Relaxed surfaces of YCu6O8 (Fm-3m)

Miller indices refer to the conventional cell with roughly a = 9.3 Å. A slab's termination, or an adsorbate's site, needn't be the most stable one. Unless it was free, the lattice is the bulk crystal's, which may come from another functional.

A (111) slab with Cl added as an adsorbate (ClCu12O16Y2, net moment 3 μB), relaxed in r2SCAN with the first 15 atoms held:
31
Lattice="6.5073 0 0 -3.2536 5.6355 0 0 0 24.4675" pbc="T T F"
O 0 2.191 6.632
O -1.357 4.54 6.632
O 1.357 4.54 6.632
Y 0 0 7.163
Cu -1.599 2.834 7.262
Cu 1.599 2.834 7.262
Cu 0 5.603 7.262
O 1.907 1.101 7.936
O 4.6 1.101 7.936
O 3.254 3.433 7.936
O 0 0 9.456
Cu 1.627 0.939 9.836
Cu 4.88 0.939 9.836
Cu 3.254 3.757 9.836
O 3.254 1.878 10.217
O 1.371 0.791 11.729
O 5.138 0.792 11.734
O 3.254 4.054 11.734
Cu -0.002 1.854 12.51
Y 3.245 1.874 12.548
Cu -1.649 4.706 12.51
Cu 1.649 4.709 12.491
O -1.374 2.964 13.236
O 1.363 2.988 13.212
O 0.016 5.321 13.212
Cl 0.284 0.164 14.949
O 3.202 1.849 15.057
Cu 1.471 2.76 15.115
Cu 4.876 2.815 15.13
Cu -0.128 5.53 15.115
O -0.067 3.719 15.619

A (111) slab with S added as an adsorbate (Cu12O16SY2, net moment 2 μB), relaxed in r2SCAN with the first 15 atoms held:
31
Lattice="6.5073 0 0 -3.2536 5.6355 0 0 0 24.4675" pbc="T T F"
O 0 3.757 6.252
Cu -1.567 2.853 6.784
Cu 1.567 2.853 6.784
Cu 0 5.566 6.784
O 3.254 1.878 6.865
O -1.365 2.969 8.695
O 1.365 2.969 8.695
O 0 5.333 8.695
Cu 0 1.878 9.456
Y 3.254 1.878 9.456
Cu -1.627 4.696 9.456
Cu 1.627 4.696 9.456
O 1.365 0.788 10.217
O 5.143 0.788 10.217
O 3.254 4.06 10.217
O 3.253 1.88 11.762
Cu 4.878 0.906 12.119
Cu 1.595 0.966 12.119
Cu 3.285 3.77 12.12
O -3.253 5.633 12.519
O 4.728 0.945 14.057
O 1.68 1.108 14.06
O 3.331 3.625 14.064
Y 6.504 0.003 14.796
Cu 3.226 0.255 14.875
Cu 4.709 2.709 14.88
Cu 1.809 2.75 14.893
O -0.337 2.438 16.174
O 1.363 4.17 16.195
O -0.996 4.781 16.191
S 0.005 3.795 16.868
